Relaxed structures from a DFT study of the reaction Sn (adatom) + Si (top layer) → Sn (top layer) + Si (adatom) (incorporation of an adatom) on clean Si(001)-2×1, strained by −3.0% in its plane

They can include metastable forms and reference structures, such as a clean host or a free molecule. Learned potentials proposed many of the starting structures, and made any amorphous part.

A slab (H32Si112Sn), relaxed in r2SCAN+rVV10 with the first 64 atoms held:
145
Lattice="14.9135 0 0 0 14.9135 0 0 0 25" pbc="T T F"
H 1.864 0.753 6
H 5.593 0.753 6
H 9.321 0.753 6
H 13.049 0.753 6
H 1.864 2.975 6
H 5.593 2.975 6
H 9.321 2.975 6
H 13.049 2.975 6
H 1.864 4.482 6
H 5.593 4.482 6
H 9.321 4.482 6
H 13.049 4.482 6
H 1.864 6.704 6
H 5.593 6.704 6
H 9.321 6.704 6
H 13.049 6.704 6
H 1.864 8.21 6
H 5.593 8.21 6
H 9.321 8.21 6
H 13.049 8.21 6
H 1.864 10.432 6
H 5.593 10.432 6
H 9.321 10.432 6
H 13.049 10.432 6
H 1.864 11.938 6
H 5.593 11.938 6
H 9.321 11.938 6
H 13.049 11.938 6
H 1.864 14.16 6
H 5.593 14.16 6
H 9.321 14.16 6
H 13.049 14.16 6
Si 1.864 1.864 6.993
Si 5.593 1.864 6.993
Si 9.321 1.864 6.993
Si 13.049 1.864 6.993
Si 1.864 5.593 6.993
Si 5.593 5.593 6.993
Si 9.321 5.593 6.993
Si 13.049 5.593 6.993
Si 1.864 9.321 6.993
Si 5.593 9.321 6.993
Si 9.321 9.321 6.993
Si 13.049 9.321 6.993
Si 1.864 13.049 6.993
Si 5.593 13.049 6.993
Si 9.321 13.049 6.993
Si 13.049 13.049 6.993
Si 0 1.864 8.38
Si 3.728 1.864 8.38
Si 7.457 1.864 8.38
Si 11.185 1.864 8.38
Si 0 5.593 8.38
Si 3.728 5.593 8.38
Si 7.457 5.593 8.38
Si 11.185 5.593 8.38
Si 0 9.321 8.38
Si 3.728 9.321 8.38
Si 7.457 9.321 8.38
Si 11.185 9.321 8.38
Si 0 13.049 8.38
Si 3.728 13.049 8.38
Si 7.457 13.049 8.38
Si 11.185 13.049 8.38
Si 11.183 3.718 9.743
Si 3.769 0.007 9.779
Si 11.25 0 9.768
Si 14.894 0.005 9.772
Si 3.745 3.724 9.761
Si 7.405 3.73 9.77
Si 14.867 3.728 9.762
Si 3.798 7.458 9.774
Si 7.45 7.46 9.764
Si 11.226 7.466 9.763
Si 14.902 7.455 9.768
Si 3.731 11.185 9.774
Si 7.405 11.184 9.774
Si 11.22 11.179 9.777
Si 14.861 11.184 9.776
Si 7.434 14.912 9.759
Si 9.342 14.909 11.05
Si 1.87 0.023 11.101
Si 9.307 3.737 11.077
Si 1.849 3.75 11.077
Si 1.897 7.481 11.075
Si 9.339 7.46 11.088
Si 1.833 11.17 11.102
Si 9.312 11.171 11.074
Si 5.565 3.727 11.228
Si 13.006 3.682 11.179
Si 5.644 7.477 11.24
Si 13.059 7.485 11.21
Si 5.559 11.198 11.232
Si 5.615 14.91 11.231
Si 13.042 11.159 11.266
Si 13.08 14.898 11.252
Si 9.315 1.855 12.413
Si 1.95 5.613 12.437
Si 9.324 13.049 12.413
Si 1.851 13.058 12.444
Si 1.826 1.912 12.475
Si 9.352 5.595 12.459
Si 12.982 5.564 12.523
Si 1.83 9.307 12.485
Si 9.324 9.319 12.469
Si 5.636 5.595 12.638
Si 5.603 1.858 12.653
Si 13.022 1.862 12.667
Si 5.579 9.349 12.668
Si 13.088 9.298 12.719
Si 13.049 13.033 12.683
Si 5.58 13.059 12.672
Si 0.026 5.562 13.741
Si 7.555 5.378 13.949
Si 11.08 1.734 13.967
Si 3.661 1.75 13.966
Si 0.023 1.964 14.027
Si 7.546 1.962 13.964
Si 11.167 5.704 13.997
Si 3.736 5.803 13.972
Si 3.643 9.212 13.978
Si 11.13 9.182 14.009
Si 7.516 9.566 13.962
Si 0.075 12.896 14.002
Si 7.543 12.969 13.95
Si 3.63 13.171 13.983
Si 11.091 13.152 13.97
Si 0.117 9.271 14.082
Si 8.463 0.005 14.698
Si 10.205 3.731 14.708
Si 2.931 3.794 14.676
Si 2.733 11.183 14.735
Si 10.186 11.167 14.718
Si 0.964 14.887 14.756
Sn 8.476 7.477 15.025
Si 0.903 7.321 15.199
Si 0.669 3.853 15.298
Si 3.177 0.015 15.505
Si 7.998 3.678 15.508
Si 3.279 7.483 15.546
Si 0.537 11.132 15.509
Si 7.981 11.265 15.51
Si 10.659 14.902 15.515
Si 11.034 7.435 15.617
Si 14.322 5.732 16.05

A slab (H32Si112Sn), relaxed in r2SCAN+rVV10 with the first 64 atoms held:
145
Lattice="14.9135 0 0 0 14.9135 0 0 0 25" pbc="T T F"
H 1.864 0.753 6
H 5.593 0.753 6
H 9.321 0.753 6
H 13.049 0.753 6
H 1.864 2.975 6
H 5.593 2.975 6
H 9.321 2.975 6
H 13.049 2.975 6
H 1.864 4.482 6
H 5.593 4.482 6
H 9.321 4.482 6
H 13.049 4.482 6
H 1.864 6.704 6
H 5.593 6.704 6
H 9.321 6.704 6
H 13.049 6.704 6
H 1.864 8.21 6
H 5.593 8.21 6
H 9.321 8.21 6
H 13.049 8.21 6
H 1.864 10.432 6
H 5.593 10.432 6
H 9.321 10.432 6
H 13.049 10.432 6
H 1.864 11.938 6
H 5.593 11.938 6
H 9.321 11.938 6
H 13.049 11.938 6
H 1.864 14.16 6
H 5.593 14.16 6
H 9.321 14.16 6
H 13.049 14.16 6
Si 1.864 1.864 6.993
Si 5.593 1.864 6.993
Si 9.321 1.864 6.993
Si 13.049 1.864 6.993
Si 1.864 5.593 6.993
Si 5.593 5.593 6.993
Si 9.321 5.593 6.993
Si 13.049 5.593 6.993
Si 1.864 9.321 6.993
Si 5.593 9.321 6.993
Si 9.321 9.321 6.993
Si 13.049 9.321 6.993
Si 1.864 13.049 6.993
Si 5.593 13.049 6.993
Si 9.321 13.049 6.993
Si 13.049 13.049 6.993
Si 0 1.864 8.38
Si 3.728 1.864 8.38
Si 7.457 1.864 8.38
Si 11.185 1.864 8.38
Si 0 5.593 8.38
Si 3.728 5.593 8.38
Si 7.457 5.593 8.38
Si 11.185 5.593 8.38
Si 0 9.321 8.38
Si 3.728 9.321 8.38
Si 7.457 9.321 8.38
Si 11.185 9.321 8.38
Si 0 13.049 8.38
Si 3.728 13.049 8.38
Si 7.457 13.049 8.38
Si 11.185 13.049 8.38
Si 7.387 0.001 9.765
Si 11.205 0.004 9.76
Si 14.852 0 9.768
Si 3.78 3.721 9.759
Si 7.451 3.732 9.779
Si 11.23 3.73 9.782
Si 14.889 3.727 9.766
Si 3.754 7.455 9.758
Si 7.412 7.46 9.778
Si 11.204 7.459 9.765
Si 14.869 7.453 9.756
Si 3.793 11.186 9.768
Si 7.438 11.182 9.771
Si 11.227 11.183 9.778
Si 14.899 11.189 9.762
Si 3.747 14.911 9.767
Si 9.296 0.028 11.045
Si 1.882 3.725 11.061
Si 9.345 3.774 11.119
Si 1.852 7.453 11.057
Si 9.316 7.501 11.09
Si 1.89 11.188 11.062
Si 9.33 11.178 11.097
Si 1.84 14.91 11.064
Si 13.018 0.004 11.241
Si 5.609 3.7 11.222
Si 13.072 3.719 11.245
Si 5.564 7.441 11.232
Si 13.039 7.435 11.212
Si 5.62 11.177 11.248
Si 13.077 11.195 11.228
Si 5.56 14.896 11.25
Si 1.855 1.862 12.425
Si 9.296 1.876 12.448
Si 1.86 5.59 12.421
Si 1.879 9.318 12.417
Si 1.866 13.049 12.432
Si 9.281 13.077 12.398
Si 9.307 5.667 12.485
Si 9.302 9.335 12.505
Si 5.566 5.556 12.632
Si 13.112 9.306 12.607
Si 5.584 1.848 12.673
Si 13.038 1.859 12.684
Si 13.055 5.587 12.663
Si 5.592 9.298 12.659
Si 5.606 13.038 12.692
Si 13.057 13.054 12.669
Si 11.202 9.37 13.922
Si 11.065 13.052 13.92
Si 0.08 1.739 13.98
Si 7.511 1.698 14.009
Si 3.632 1.972 13.972
Si 11.084 1.989 13.991
Si 3.639 5.459 13.966
Si 11.128 5.52 13.999
Si 0.087 5.705 13.969
Si 7.478 5.651 13.952
Si 0.106 9.191 13.961
Si 7.506 9.233 13.998
Si 3.651 9.428 13.967
Si 3.646 12.923 13.983
Si 0.087 13.166 13.984
Si 7.582 13.168 13.978
Si 0.988 3.722 14.716
Si 8.411 3.692 14.66
Si 2.744 7.445 14.706
Si 0.991 11.177 14.713
Si 2.735 14.902 14.724
Si 10.106 0.054 14.757
Si 10.291 7.478 14.846
Si 8.028 11.194 15.114
Si 10.611 11.182 15.23
Si 3.19 3.719 15.509
Si 10.602 3.751 15.479
Si 0.539 7.449 15.506
Si 3.192 11.17 15.508
Si 0.532 14.91 15.52
Si 7.913 14.886 15.567
Sn 7.864 7.425 15.943
Si 9.232 10.229 16.815
